Relaxed structures from a DFT study of interstitial C at the coincidence interface of NiAl(110) with O-terminated α-quartz SiO2(0001)

They can include metastable forms and reference structures, such as a clean host or a free molecule. Learned potentials proposed many of the starting structures, and made any amorphous part.

A slab (Al92Ni92O96Si40, net moment 1.3 μB), relaxed in r2SCAN with the first 54 atoms held:
320
Lattice="8.5906 0 0 0 20.2483 0 0 0 36.5" pbc="T T F"
Si 1.721 12.199 15.049
O 2.204 10.683 15.067
Si 1.805 7.101 15.336
Si 5.924 9.851 15.316
Si 1.688 17.089 15.341
Si 6.051 14.707 15.378
Si 6.151 19.43 15.353
Si 1.35 2.234 15.541
Si 5.831 4.633 15.468
O 5.475 0.411 16.125
O 1.165 8.38 16.137
O 6.087 8.532 16.229
O 5.422 11.062 16.289
O 6.557 13.489 16.318
O 2.344 15.921 16.283
O 1.01 3.581 16.354
O 2.326 6.003 16.386
O 5.229 15.69 16.383
O 0.728 17.831 16.438
O 6.41 18.176 16.367
O 6.87 3.853 16.504
Al 2.36 9.73 16.47
O 1.416 0.973 16.603
O 4.889 5.296 16.65
O 1.46 12.817 16.575
Al 8.49 4.444 17.481
Al 3.287 5 17.531
Al 5.874 12.322 17.498
Al 5.809 16.915 17.548
Al 3.006 16.685 17.829
Al 0.069 16.781 17.811
Al 0.117 0.612 17.944
Al 2.833 0.674 17.907
Al 5.644 0.659 17.853
Al 0.334 8.46 17.875
Al 0.188 12.48 17.932
Al 2.891 12.56 17.924
Ni 1.487 14.754 17.912
Al 5.774 8.43 17.958
Ni 4.417 14.513 18.017
Ni 7.367 14.653 18.017
Al 5.869 4.613 18.116
Ni 4.17 10.477 18.078
Ni 1.561 18.764 18.133
Ni 7.201 18.951 18.122
Ni 7.101 2.482 18.219
Ni 1.925 3.15 18.195
Ni 1.363 6.28 18.234
Ni 4.206 18.799 18.171
Ni 4.3 2.659 18.31
Ni 7.466 6.517 18.319
Ni 7.521 10.481 18.267
Ni 2.962 8.428 18.371
Ni 1.549 10.507 18.466
O 3.619 18.617 6.502
O 4.516 12.815 6.594
O 8.095 16.011 6.604
O 0.291 10.149 6.72
O 0.01 0.394 6.843
O 4.614 2.854 6.845
O 8.558 5.292 6.85
O 4.348 7.269 6.87
O 5.253 11.875 7.678
O 0.923 4.362 7.766
O 5.015 16.925 7.786
O 0.912 19.725 7.817
O 5.273 1.83 7.906
O 0.966 9.304 7.918
Si 7.528 16.326 8.049
Si 3.85 18.122 8.015
O 5.218 6.63 8.069
Si 4.052 12.869 8.143
Si 8.336 10.338 8.232
O 6.293 17.477 8.17
Si 8.288 0.37 8.429
Si 4.067 2.82 8.365
Si 8.297 5.201 8.441
Si 3.972 7.627 8.402
O 2.63 12.287 8.58
O 6.918 9.772 8.678
O 6.963 14.957 8.742
O 2.582 17.402 8.699
O 2.622 2.279 8.757
O 7.057 4.423 9.072
O 2.669 7.041 9.105
O 4.366 9.042 9.065
O 0.117 11.644 9.105
O 4.425 14.1 9.105
O 8.555 17.046 9.089
O 4.404 19.229 9.069
O 7.017 19.921 9.058
O 0.129 1.602 9.385
O 4.448 3.98 9.424
O 0.093 6.424 9.422
Si 5.735 9.574 9.748
Si 1.53 12.129 9.747
Si 5.809 14.619 9.794
Si 1.384 17.336 9.763
Si 5.695 19.639 9.928
Si 1.566 2.076 9.953
Si 5.846 4.387 10.13
Si 1.428 6.999 10.13
O 5.404 10.953 10.513
O 1.348 13.519 10.524
O 1.289 18.726 10.611
O 5.352 0.792 10.683
O 1.102 8.478 10.688
O 5.47 15.913 10.691
O 1.329 3.462 10.762
O 5.669 5.838 10.816
O 6.234 8.461 10.813
O 2.007 10.988 10.791
O 6.308 13.432 10.778
O 1.712 16.15 10.816
O 2.147 0.96 10.963
O 6 18.515 11.056
O 6.157 3.274 11.267
O 1.823 6 11.357
Si 1.654 9.667 11.636
Si 5.829 12.112 11.555
Si 1.588 14.737 11.551
Si 6.063 7.13 11.69
Si 5.787 17.075 11.746
Si 1.777 19.815 11.689
Si 5.725 1.824 11.849
Si 1.516 4.525 11.953
O 3.013 9.157 12.33
O 2.977 14.538 12.373
O 7.461 6.894 12.47
O 7.063 11.632 12.461
O 4.531 12.424 12.474
O 0.284 14.747 12.534
O 3.069 19.318 12.514
O 7.149 16.768 12.578
O 4.38 2.008 12.741
O 0.517 10.004 12.728
O 4.486 17.107 12.728
O 0.579 20.117 12.728
O 6.927 1.28 12.768
O 0.124 4.593 12.814
O 4.872 7.339 12.762
O 2.748 4.114 12.927
Si 3.886 13.627 13.338
Si 3.948 8.473 13.431
Si 8.173 15.882 13.443
Si 8.121 11.024 13.493
Si 3.876 18.369 13.533
Si 8.121 0.661 13.641
Si 8.047 5.869 13.561
Si 3.682 3.059 13.719
O 0.822 16.733 14.042
O 4.851 9.607 14.132
O 5.101 14.361 14.113
O 5.176 19.107 14.118
O 0.359 12.252 14.18
O 0.23 1.9 14.435
O 0.664 6.548 14.374
O 4.874 3.827 14.499
O 2.901 13.115 14.5
O 6.825 5.527 14.576
O 3.068 7.731 14.57
O 7.354 10.219 14.66
O 7.588 19.859 14.745
O 2.796 2.309 14.84
O 7.402 15.331 14.755
O 2.925 17.975 14.787
Ni 7.176 16.691 19.719
Ni 4.481 12.614 19.768
Ni 7.213 12.614 19.827
Ni 1.525 16.65 19.848
Ni 4.454 16.679 19.779
Ni 7.221 0.533 19.927
Al 0.119 14.621 19.903
Al 2.965 14.636 19.872
Al 5.851 14.645 19.901
Ni 1.517 0.437 19.987
Ni 4.359 0.492 19.993
Al 0.157 2.54 19.962
Ni 7.338 4.529 20.027
Ni 4.3 4.555 20.019
Al 5.812 6.528 20.04
Al 2.989 6.612 20.007
Ni 7.273 8.547 19.996
Al 5.837 10.588 19.98
Ni 1.553 12.592 20.019
Al 0.062 18.698 19.987
Al 5.801 18.742 19.992
Al 5.795 2.545 20.13
Ni 1.557 4.577 20.14
Ni 4.518 8.579 20.127
Al 2.919 18.689 20.058
Al 2.914 2.48 20.177
Al 0.156 6.569 20.218
Ni 1.479 8.593 20.245
Al 0.077 10.595 20.237
Al 3.061 10.557 20.168
Ni 1.546 14.634 21.886
Ni 7.24 14.642 21.923
Ni 4.417 14.657 21.896
Al 0.066 16.654 21.898
Al 2.978 16.655 21.904
Al 5.835 16.673 21.911
Al 0.078 0.474 22.003
Al 2.945 0.46 22.049
Al 5.823 0.475 22.02
Ni 7.282 2.498 22.03
Al 0.079 12.638 22.012
Al 3.019 12.633 21.993
Al 5.82 12.635 21.954
Ni 1.487 18.678 22.015
Ni 4.405 18.68 21.999
Ni 7.245 18.695 22.012
Ni 1.484 2.496 22.087
Ni 4.389 2.499 22.094
Al 0.104 4.527 22.117
Al 2.964 4.53 22.124
Al 5.829 4.521 22.073
Ni 4.408 6.539 22.053
Ni 7.231 6.524 22.096
Ni 1.588 6.558 22.138
Al 2.998 8.569 22.13
Al 5.865 8.561 22.103
Ni 1.572 10.608 22.133
Ni 4.456 10.596 22.108
Ni 7.202 10.621 22.108
Al 0.077 8.571 22.155
Al 0.104 14.641 23.947
Al 2.97 14.646 23.944
Ni 1.535 16.662 23.904
Ni 1.508 0.492 24.047
Ni 7.249 0.472 24.047
Ni 1.563 12.61 24.022
Ni 7.218 12.628 24.041
Al 5.819 14.656 23.961
Ni 4.405 16.685 23.975
Ni 7.234 16.669 23.999
Al 0.094 18.695 24.022
Al 2.946 18.699 24.007
Al 5.822 18.693 24.031
Ni 4.405 0.474 24.05
Al 0.086 2.514 24.103
Al 2.952 2.503 24.095
Al 5.841 2.491 24.099
Ni 4.416 4.504 24.134
Al 2.997 6.545 24.146
Al 5.82 6.541 24.139
Al 0.101 6.551 24.128
Ni 4.42 8.567 24.126
Ni 7.261 8.573 24.148
Al 0.095 10.602 24.095
Al 2.988 10.598 24.104
Al 5.836 10.606 24.125
Ni 4.419 12.621 24.089
Ni 1.528 4.544 24.154
Ni 7.252 4.533 24.159
Ni 1.538 8.577 24.16
Ni 7.285 14.67 25.95
Al 0.177 16.659 25.926
Al 2.95 0.48 26.048
Al 0.095 12.628 25.99
Ni 1.546 14.619 25.97
Ni 4.352 14.683 25.952
Al 2.912 16.674 25.96
Ni 4.333 18.693 26.006
Ni 7.295 18.659 26.026
Al 5.831 0.411 26.099
Al 0.102 0.482 26.055
Ni 1.532 2.505 26.105
Ni 4.4 2.478 26.113
Ni 7.255 2.495 26.116
Al 2.975 4.517 26.148
Ni 1.567 6.562 26.127
Ni 7.243 6.555 26.135
Al 2.99 8.586 26.135
Al 5.819 8.584 26.138
Ni 1.528 10.596 26.1
Ni 4.408 10.612 26.088
Ni 7.263 10.612 26.102
Al 2.997 12.619 26.109
Al 5.785 16.663 26.091
Ni 1.532 18.717 26.057
Al 0.106 4.548 26.186
Al 5.819 4.524 26.182
Ni 4.399 6.554 26.2
Al 0.102 8.55 26.181
Al 5.779 12.707 26.203
Ni 1.482 12.641 27.923
Ni 7.35 12.616 27.94
Ni 4.183 16.592 27.947
Ni 7.459 16.663 27.854
Ni 1.557 0.463 27.983
Ni 4.353 0.475 28.019
Ni 7.292 0.496 28.017
Ni 5.869 14.758 27.954
Ni 1.492 16.684 28.031
Ni 5.787 18.538 27.963
Ni 1.571 4.481 28.069
Ni 0.118 6.471 28.104
Ni 1.572 8.635 28.087
Ni 4.386 8.666 28.071
Ni 7.242 8.654 28.087
Al 0.075 14.596 28.059
Al 2.984 14.576 28.075
Al 0.068 18.77 28.1
Al 0.119 2.475 28.22
Al 2.968 2.487 28.233
Al 5.819 2.458 28.162
Ni 7.252 4.486 28.154
Ni 4.364 4.573 28.167
Al 5.904 6.65 28.223
Al 0.115 10.657 28.215
Al 2.956 10.678 28.161
Al 5.845 10.652 28.152
Al 3.023 18.685 28.162
Al 2.879 6.584 28.27
Al 5.863 16.728 29.57
Al 5.846 19.989 29.698
Al 0.102 7.996 29.79
Al 5.827 4.546 29.997
Al 8.588 16.682 29.951

A slab (Al92CNi92O96Si40, net moment 0.5 μB), relaxed in r2SCAN with the first 54 atoms held:
321
Lattice="8.5906 0 0 0 20.2483 0 0 0 36.5" pbc="T T F"
Si 1.721 12.199 15.049
O 2.204 10.683 15.067
Si 1.805 7.101 15.336
Si 5.924 9.851 15.316
Si 1.688 17.089 15.341
Si 6.051 14.707 15.378
Si 6.151 19.43 15.353
Si 1.35 2.234 15.541
Si 5.831 4.633 15.468
O 5.475 0.411 16.125
O 1.165 8.38 16.137
O 6.087 8.532 16.229
O 5.422 11.062 16.289
O 6.557 13.489 16.318
O 2.344 15.921 16.283
O 1.01 3.581 16.354
O 2.326 6.003 16.386
O 5.229 15.69 16.383
O 0.728 17.831 16.438
O 6.41 18.176 16.367
O 6.87 3.853 16.504
Al 2.36 9.73 16.47
O 1.416 0.973 16.603
O 4.889 5.296 16.65
O 1.46 12.817 16.575
Al 8.49 4.444 17.481
Al 3.287 5 17.531
Al 5.874 12.322 17.498
Al 5.809 16.915 17.548
Al 3.006 16.685 17.829
Al 0.069 16.781 17.811
Al 0.117 0.612 17.944
Al 2.833 0.674 17.907
Al 5.644 0.659 17.853
Al 0.334 8.46 17.875
Al 0.188 12.48 17.932
Al 2.891 12.56 17.924
Ni 1.487 14.754 17.912
Al 5.774 8.43 17.958
Ni 4.417 14.513 18.017
Ni 7.367 14.653 18.017
Al 5.869 4.613 18.116
Ni 4.17 10.477 18.078
Ni 1.561 18.764 18.133
Ni 7.201 18.951 18.122
Ni 7.101 2.482 18.219
Ni 1.925 3.15 18.195
Ni 1.363 6.28 18.234
Ni 4.206 18.799 18.171
Ni 4.3 2.659 18.31
Ni 7.466 6.517 18.319
Ni 7.521 10.481 18.267
Ni 2.962 8.428 18.371
Ni 1.549 10.507 18.466
O 2.404 15.311 6.154
O 7.948 1.062 6.63
O 0.231 10.278 6.701
O 3.517 19.051 6.694
O 8.502 5.316 6.822
O 4.772 12.962 6.802
O 4.661 2.884 6.89
O 4.343 7.391 6.862
C 2.831 14.646 6.943
O 0.411 20.172 7.122
O 0.872 4.381 7.729
O 0.926 9.377 7.846
O 6.146 17.497 7.89
O 5.286 1.881 7.987
O 5.204 6.693 8.035
O 4.78 16.917 7.973
Si 3.718 18.3 8.007
O 5.243 12.262 8.129
Si 3.864 13.214 8.135
Si 8.008 0.64 8.181
Si 8.283 10.371 8.226
Si 4.043 2.854 8.384
Si 8.252 5.218 8.414
Si 3.954 7.668 8.408
O 2.536 12.405 8.53
O 6.864 9.795 8.645
O 6.83 14.918 8.596
O 2.415 17.466 8.641
O 2.584 2.317 8.725
Si 6.979 16.518 8.873
O 6.898 19.993 8.905
O 7.012 4.445 9.052
O 2.639 7.064 9.067
O 4.34 9.064 9.121
O 0.067 11.652 9.139
O 8.422 17.061 9.183
O 0.076 1.603 9.31
O 4.216 14.356 9.276
O 4.327 19.148 9.308
O 4.402 4.021 9.447
O 0.064 6.442 9.389
Si 1.506 12.114 9.743
Si 5.735 14.56 9.749
Si 5.722 9.607 9.767
Si 1.335 17.35 9.794
Si 1.506 2.064 9.894
Si 5.667 19.761 9.908
Si 5.812 4.442 10.128
Si 1.406 6.988 10.106
O 5.979 16.203 10.357
O 5.43 10.999 10.529
O 1.327 13.467 10.586
O 5.36 0.912 10.654
O 1.091 8.462 10.684
O 2.05 10.939 10.699
O 1.671 16.092 10.746
O 1.218 18.682 10.694
O 1.272 3.421 10.755
O 5.654 5.917 10.761
O 6.262 8.519 10.831
O 2.108 0.924 10.868
O 6.189 13.541 10.874
O 6.229 18.689 11.035
O 6.138 3.37 11.3
O 1.81 5.964 11.301
Si 1.653 9.665 11.608
Si 5.786 12.131 11.607
Si 1.581 14.719 11.564
Si 6.068 7.169 11.685
Si 5.943 17.273 11.707
Si 1.766 19.831 11.687
Si 5.733 1.903 11.859
Si 1.492 4.501 11.929
O 2.996 9.174 12.336
O 2.989 14.579 12.364
O 7.459 6.896 12.459
O 7.053 11.73 12.485
O 4.472 12.417 12.495
O 0.269 14.756 12.526
O 4.538 17.171 12.492
O 3.085 19.341 12.482
O 0.493 10.073 12.648
O 7.2 16.815 12.58
O 6.945 1.322 12.737
O 4.385 2.021 12.747
O 4.866 7.367 12.741
O 0.607 20.168 12.748
O 0.113 4.596 12.799
O 2.736 4.105 12.891
Si 3.939 8.485 13.434
Si 3.868 13.648 13.357
Si 8.114 11.053 13.486
Si 8.187 15.886 13.461
Si 3.894 18.355 13.463
Si 8.116 0.694 13.641
Si 8.045 5.872 13.559
Si 3.671 3.074 13.716
O 0.827 16.736 14.035
O 4.847 9.619 14.125
O 5.103 14.381 14.093
O 5.203 19.035 14.094
O 0.363 12.265 14.172
O 0.21 1.924 14.445
O 0.67 6.554 14.356
O 4.858 3.851 14.488
O 2.872 13.15 14.496
O 6.821 5.525 14.563
O 3.065 7.725 14.555
O 7.344 10.214 14.618
O 7.39 15.333 14.734
O 2.953 17.884 14.686
O 7.569 19.865 14.705
O 2.784 2.305 14.815
Ni 7.175 16.693 19.72
Ni 4.481 12.613 19.769
Ni 7.213 12.616 19.826
Ni 1.526 16.652 19.845
Ni 4.454 16.677 19.78
Ni 7.222 0.532 19.929
Al 0.119 14.622 19.903
Al 2.965 14.636 19.872
Al 5.851 14.645 19.902
Ni 1.516 0.44 19.987
Ni 4.359 0.492 19.997
Al 0.158 2.541 19.962
Ni 7.338 4.528 20.027
Ni 4.301 4.556 20.019
Al 5.812 6.529 20.039
Al 2.99 6.612 20.006
Ni 7.273 8.548 19.998
Al 5.837 10.587 19.98
Ni 1.552 12.592 20.018
Al 0.062 18.699 19.987
Al 5.8 18.743 19.992
Al 5.795 2.545 20.131
Ni 1.557 4.578 20.14
Ni 4.518 8.579 20.129
Al 2.919 18.69 20.059
Al 2.914 2.481 20.178
Al 0.157 6.57 20.218
Ni 1.479 8.593 20.244
Al 0.077 10.595 20.238
Al 3.061 10.557 20.168
Ni 1.545 14.635 21.885
Ni 7.241 14.643 21.923
Ni 4.417 14.657 21.896
Al 0.067 16.655 21.898
Al 2.977 16.655 21.904
Al 5.835 16.673 21.911
Al 0.078 0.474 22.003
Al 5.824 0.476 22.021
Ni 7.283 2.499 22.031
Al 0.079 12.639 22.012
Al 3.019 12.633 21.992
Al 5.82 12.635 21.953
Ni 1.486 18.68 22.016
Ni 4.404 18.681 22
Ni 7.245 18.695 22.013
Al 2.945 0.461 22.05
Ni 1.483 2.497 22.088
Ni 4.389 2.499 22.095
Al 0.104 4.528 22.117
Al 2.964 4.531 22.125
Al 5.829 4.521 22.073
Ni 4.408 6.539 22.052
Ni 7.232 6.525 22.096
Ni 1.588 6.559 22.137
Al 2.998 8.57 22.131
Al 5.865 8.561 22.104
Ni 1.572 10.609 22.135
Ni 4.456 10.596 22.109
Ni 7.202 10.621 22.108
Al 0.077 8.572 22.155
Al 0.104 14.641 23.947
Al 2.97 14.647 23.944
Ni 1.535 16.662 23.905
Ni 1.508 0.493 24.048
Ni 7.25 0.473 24.047
Ni 1.563 12.61 24.023
Ni 7.218 12.629 24.04
Al 5.819 14.657 23.961
Ni 4.404 16.686 23.975
Ni 7.234 16.669 23.998
Al 0.094 18.696 24.023
Al 2.946 18.7 24.007
Al 5.822 18.694 24.032
Ni 4.406 0.475 24.052
Al 0.086 2.515 24.103
Al 2.952 2.503 24.096
Al 5.841 2.492 24.099
Ni 4.416 4.504 24.133
Al 2.997 6.545 24.146
Al 5.82 6.541 24.139
Al 0.102 6.551 24.128
Ni 4.42 8.568 24.126
Ni 7.261 8.573 24.148
Al 0.095 10.603 24.095
Al 2.988 10.599 24.105
Al 5.836 10.607 24.125
Ni 4.419 12.622 24.089
Ni 1.528 4.545 24.154
Ni 7.252 4.534 24.159
Ni 1.538 8.578 24.161
Ni 7.285 14.671 25.949
Al 0.177 16.66 25.926
Al 2.95 0.481 26.049
Al 0.094 12.629 25.991
Ni 1.546 14.62 25.97
Ni 4.352 14.683 25.952
Al 2.912 16.675 25.961
Ni 4.332 18.693 26.006
Ni 7.295 18.66 26.026
Al 5.831 0.411 26.1
Al 0.102 0.482 26.056
Ni 1.532 2.505 26.105
Ni 4.4 2.479 26.114
Ni 7.255 2.496 26.117
Al 2.975 4.518 26.148
Ni 1.567 6.563 26.127
Ni 7.243 6.556 26.135
Al 2.991 8.587 26.136
Al 5.819 8.585 26.139
Ni 1.528 10.597 26.101
Ni 4.408 10.612 26.089
Ni 7.264 10.613 26.103
Al 2.997 12.62 26.109
Al 5.785 16.664 26.091
Ni 1.532 18.717 26.058
Al 0.106 4.548 26.186
Al 5.819 4.524 26.182
Ni 4.399 6.555 26.2
Al 0.102 8.551 26.182
Al 5.78 12.707 26.203
Ni 1.482 12.642 27.923
Ni 7.35 12.617 27.94
Ni 4.183 16.592 27.947
Ni 7.459 16.664 27.854
Ni 1.557 0.464 27.984
Ni 4.353 0.475 28.02
Ni 7.292 0.496 28.018
Ni 5.869 14.759 27.954
Ni 1.492 16.684 28.031
Ni 5.787 18.538 27.963
Ni 1.571 4.482 28.069
Ni 0.118 6.472 28.104
Ni 1.572 8.636 28.087
Ni 4.386 8.667 28.071
Ni 7.242 8.655 28.088
Al 0.075 14.597 28.059
Al 2.985 14.576 28.075
Al 0.068 18.771 28.101
Al 0.119 2.476 28.221
Al 2.968 2.487 28.233
Al 5.819 2.458 28.162
Ni 7.252 4.487 28.154
Ni 4.364 4.574 28.167
Al 5.904 6.651 28.224
Al 0.115 10.658 28.215
Al 2.956 10.678 28.162
Al 5.845 10.652 28.152
Al 3.023 18.686 28.163
Al 2.879 6.585 28.27
Al 5.863 16.728 29.571
Al 5.846 19.99 29.699
Al 0.102 7.997 29.79
Al 5.827 4.547 29.997
Al 8.587 16.682 29.951

A slab (Al92Ni92O96Si40, net moment 1.3 μB), relaxed in r2SCAN with the first 54 atoms held:
320
Lattice="8.5906 0 0 0 20.2483 0 0 0 36.5" pbc="T T F"
Si 1.721 12.199 15.049
O 2.204 10.683 15.067
Si 1.805 7.101 15.336
Si 5.924 9.851 15.316
Si 1.688 17.089 15.341
Si 6.051 14.707 15.378
Si 6.151 19.43 15.353
Si 1.35 2.234 15.541
Si 5.831 4.633 15.468
O 5.475 0.411 16.125
O 1.165 8.38 16.137
O 6.087 8.532 16.229
O 5.422 11.062 16.289
O 6.557 13.489 16.318
O 2.344 15.921 16.283
O 1.01 3.581 16.354
O 2.326 6.003 16.386
O 5.229 15.69 16.383
O 0.728 17.831 16.438
O 6.41 18.176 16.367
O 6.87 3.853 16.504
Al 2.36 9.73 16.47
O 1.416 0.973 16.603
O 4.889 5.296 16.65
O 1.46 12.817 16.575
Al 8.49 4.444 17.481
Al 3.287 5 17.531
Al 5.874 12.322 17.498
Al 5.809 16.915 17.548
Al 3.006 16.685 17.829
Al 0.069 16.781 17.811
Al 0.117 0.612 17.944
Al 2.833 0.674 17.907
Al 5.644 0.659 17.853
Al 0.334 8.46 17.875
Al 0.188 12.48 17.932
Al 2.891 12.56 17.924
Ni 1.487 14.754 17.912
Al 5.774 8.43 17.958
Ni 4.417 14.513 18.017
Ni 7.367 14.653 18.017
Al 5.869 4.613 18.116
Ni 4.17 10.477 18.078
Ni 1.561 18.764 18.133
Ni 7.201 18.951 18.122
Ni 7.101 2.482 18.219
Ni 1.925 3.15 18.195
Ni 1.363 6.28 18.234
Ni 4.206 18.799 18.171
Ni 4.3 2.659 18.31
Ni 7.466 6.517 18.319
Ni 7.521 10.481 18.267
Ni 2.962 8.428 18.371
Ni 1.549 10.507 18.466
O 0.184 10.242 6.726
O 3.661 18.928 6.683
O 8.525 0.525 6.789
O 4.504 2.957 6.837
O 8.47 5.277 6.849
O 2.636 14.2 6.751
O 4.284 7.265 6.86
O 4.787 12.594 7.034
O 0.78 19.759 7.718
O 5.171 1.86 7.817
O 0.829 4.335 7.758
Si 3.481 13.353 7.786
O 0.84 9.342 7.893
O 4.775 16.914 7.897
O 5.132 6.559 8.037
O 5.885 12.413 8.011
O 6.151 17.425 7.979
Si 3.743 18.209 8.13
Si 8.225 10.384 8.241
Si 8.182 0.417 8.363
Si 3.991 2.834 8.364
Si 8.216 5.186 8.441
Si 3.911 7.574 8.404
O 2.534 12.264 8.549
O 6.886 14.869 8.572
O 2.361 17.56 8.649
O 2.54 2.285 8.736
O 6.802 9.803 8.659
O 6.867 19.971 8.921
Si 5.847 13.722 9.039
O 4.292 14.163 8.978
Si 6.899 16.405 9.049
O 6.976 4.407 9.077
O 2.585 6.997 9.072
O 4.32 8.954 9.122
O 0.024 11.638 9.181
O 8.375 17.021 9.196
O 4.328 19.181 9.307
O 0.056 1.571 9.4
O 0.022 6.395 9.431
O 4.39 3.924 9.487
Si 1.494 12.093 9.745
Si 5.689 9.519 9.778
Si 1.258 17.328 9.785
Si 1.509 2.034 9.944
Si 5.658 19.799 9.968
Si 1.369 6.96 10.127
Si 5.782 4.405 10.155
O 6.261 13.246 10.53
O 6.062 16.386 10.454
O 5.342 1.011 10.59
O 1.333 13.447 10.604
O 1.064 8.427 10.716
O 5.32 10.797 10.672
O 2.002 10.921 10.738
O 1.704 16.087 10.709
O 1.163 18.662 10.712
O 1.282 3.387 10.808
O 5.571 5.87 10.785
O 6.305 8.406 10.774
O 2.127 0.883 10.889
O 6.143 18.874 11.214
O 1.783 5.943 11.333
O 6.142 3.391 11.369
Si 5.774 12.08 11.529
Si 1.54 14.73 11.544
Si 1.612 9.648 11.625
Si 6.053 7.117 11.68
Si 5.971 17.351 11.738
Si 1.746 19.79 11.699
Si 5.724 1.91 11.866
Si 1.496 4.483 11.963
O 7.446 6.82 12.444
O 2.948 9.15 12.373
O 4.492 12.533 12.403
O 2.888 14.616 12.448
O 7.008 11.743 12.508
O 0.181 14.829 12.452
O 4.561 17.178 12.546
O 3.056 19.309 12.504
O 6.927 1.304 12.744
O 0.45 10.048 12.674
O 7.205 16.998 12.721
O 4.377 1.995 12.763
O 4.876 7.381 12.754
O 0.597 20.17 12.76
O 2.753 4.105 12.921
O 0.132 4.555 12.863
Si 3.855 13.68 13.336
Si 3.932 8.488 13.439
Si 8.087 11.069 13.479
Si 8.159 15.934 13.453
Si 3.895 18.342 13.48
Si 8.106 0.691 13.645
Si 8.049 5.849 13.57
Si 3.679 3.058 13.727
O 0.85 16.7 14.048
O 4.835 9.623 14.142
O 5.081 14.393 14.119
O 5.174 19.074 14.124
O 0.361 12.267 14.178
O 0.663 6.562 14.363
O 0.207 1.923 14.453
O 4.872 3.828 14.5
O 2.913 13.102 14.505
O 6.828 5.534 14.593
O 3.084 7.72 14.588
O 7.344 10.234 14.646
O 7.393 15.333 14.743
O 2.957 17.901 14.73
O 7.575 19.876 14.735
O 2.794 2.304 14.842
Ni 7.176 16.691 19.72
Ni 4.481 12.614 19.768
Ni 7.212 12.614 19.826
Ni 1.525 16.65 19.848
Ni 4.454 16.679 19.779
Ni 7.222 0.533 19.927
Al 0.119 14.621 19.903
Al 2.965 14.636 19.872
Al 5.851 14.645 19.901
Ni 1.517 0.437 19.987
Ni 4.359 0.493 19.993
Al 0.157 2.541 19.962
Ni 7.338 4.529 20.027
Ni 4.3 4.555 20.019
Al 5.812 6.529 20.04
Al 2.989 6.612 20.007
Ni 7.272 8.547 19.996
Al 5.836 10.588 19.98
Ni 1.552 12.593 20.019
Al 0.062 18.699 19.987
Al 5.801 18.743 19.992
Al 5.795 2.545 20.13
Ni 1.557 4.577 20.14
Ni 4.518 8.579 20.127
Al 2.919 18.689 20.058
Al 2.914 2.48 20.178
Al 0.156 6.57 20.218
Ni 1.479 8.593 20.245
Al 0.077 10.595 20.237
Al 3.061 10.557 20.168
Ni 1.545 14.635 21.886
Ni 7.24 14.643 21.923
Ni 4.417 14.657 21.896
Al 0.066 16.654 21.898
Al 2.978 16.655 21.904
Al 5.835 16.673 21.911
Al 0.078 0.474 22.003
Al 2.945 0.46 22.049
Al 5.823 0.476 22.02
Ni 7.282 2.498 22.031
Al 0.079 12.638 22.012
Al 3.019 12.633 21.993
Al 5.82 12.635 21.954
Ni 1.487 18.679 22.015
Ni 4.404 18.68 21.999
Ni 7.245 18.695 22.013
Ni 1.484 2.496 22.087
Ni 4.389 2.499 22.094
Al 0.104 4.528 22.117
Al 2.964 4.531 22.125
Al 5.829 4.521 22.073
Ni 4.408 6.539 22.052
Ni 7.231 6.524 22.096
Ni 1.588 6.558 22.138
Al 2.998 8.569 22.13
Al 5.865 8.561 22.103
Ni 1.571 10.609 22.133
Ni 4.456 10.596 22.108
Ni 7.202 10.621 22.108
Al 0.077 8.572 22.155
Al 0.104 14.641 23.947
Al 2.97 14.646 23.944
Ni 1.535 16.662 23.905
Ni 1.508 0.493 24.048
Ni 7.249 0.472 24.047
Ni 1.563 12.61 24.022
Ni 7.218 12.628 24.041
Al 5.819 14.656 23.961
Ni 4.405 16.685 23.976
Ni 7.234 16.669 23.999
Al 0.094 18.696 24.022
Al 2.946 18.699 24.007
Al 5.822 18.693 24.031
Ni 4.405 0.474 24.05
Al 0.086 2.514 24.103
Al 2.952 2.503 24.095
Al 5.841 2.491 24.099
Ni 4.416 4.504 24.134
Al 2.997 6.545 24.146
Al 5.82 6.541 24.138
Al 0.101 6.551 24.128
Ni 4.42 8.568 24.126
Ni 7.261 8.573 24.148
Al 0.095 10.603 24.095
Al 2.987 10.598 24.104
Al 5.836 10.606 24.125
Ni 4.419 12.621 24.089
Ni 1.528 4.544 24.154
Ni 7.252 4.533 24.159
Ni 1.538 8.578 24.16
Ni 7.285 14.671 25.95
Al 0.177 16.659 25.926
Al 2.95 0.48 26.048
Al 0.095 12.629 25.99
Ni 1.546 14.619 25.97
Ni 4.352 14.683 25.952
Al 2.912 16.675 25.961
Ni 4.333 18.693 26.006
Ni 7.295 18.66 26.026
Al 5.831 0.411 26.1
Al 0.102 0.482 26.055
Ni 1.532 2.505 26.105
Ni 4.4 2.479 26.114
Ni 7.255 2.495 26.117
Al 2.975 4.518 26.148
Ni 1.567 6.563 26.127
Ni 7.243 6.556 26.135
Al 2.99 8.586 26.135
Al 5.819 8.584 26.138
Ni 1.528 10.597 26.1
Ni 4.408 10.612 26.088
Ni 7.263 10.612 26.102
Al 2.997 12.619 26.109
Al 5.785 16.663 26.091
Ni 1.532 18.717 26.057
Al 0.106 4.548 26.186
Al 5.819 4.524 26.182
Ni 4.399 6.555 26.2
Al 0.102 8.551 26.181
Al 5.779 12.707 26.203
Ni 1.482 12.641 27.923
Ni 7.35 12.617 27.94
Ni 4.183 16.592 27.947
Ni 7.459 16.663 27.854
Ni 1.557 0.464 27.983
Ni 4.353 0.475 28.019
Ni 7.292 0.496 28.017
Ni 5.869 14.759 27.954
Ni 1.492 16.684 28.031
Ni 5.787 18.538 27.963
Ni 1.571 4.481 28.069
Ni 0.118 6.472 28.104
Ni 1.572 8.635 28.087
Ni 4.386 8.666 28.071
Ni 7.242 8.655 28.087
Al 0.075 14.597 28.059
Al 2.984 14.576 28.075
Al 0.068 18.77 28.101
Al 0.119 2.476 28.22
Al 2.967 2.487 28.233
Al 5.819 2.458 28.162
Ni 7.252 4.487 28.154
Ni 4.364 4.574 28.167
Al 5.904 6.65 28.224
Al 0.115 10.657 28.215
Al 2.955 10.678 28.161
Al 5.845 10.652 28.152
Al 3.023 18.686 28.162
Al 2.879 6.585 28.27
Al 5.863 16.728 29.571
Al 5.846 19.99 29.698
Al 0.102 7.997 29.79
Al 5.827 4.547 29.997
Al 8.588 16.682 29.951
